Relaxed surfaces of SiTaTe (P4/nmm)

Miller indices refer to the conventional cell with roughly a = 3.6 Å, c = 9.1 Å. A slab's termination, or an adsorbate's site, needn't be the most stable one. Unless it was free, the lattice is the bulk crystal's, which may come from another functional.

A (001) slab (4 Si, 4 Ta and 4 Te atoms), relaxed in r2SCAN:
12
Lattice="3.528 0 0 0 3.528 0 0 0 32.1775" pbc="T T F"
Te 2.646 2.646 7.464
Ta 0.882 0.882 8.92
Si 2.646 0.882 10.872
Si 0.882 2.646 10.872
Ta 2.646 2.646 12.82
Te 0.882 0.882 14.285
Te 2.646 2.646 17.893
Ta 0.882 0.882 19.357
Si 2.646 0.882 21.306
Si 0.882 2.646 21.306
Ta 2.646 2.646 23.257
Te 0.882 0.882 24.714
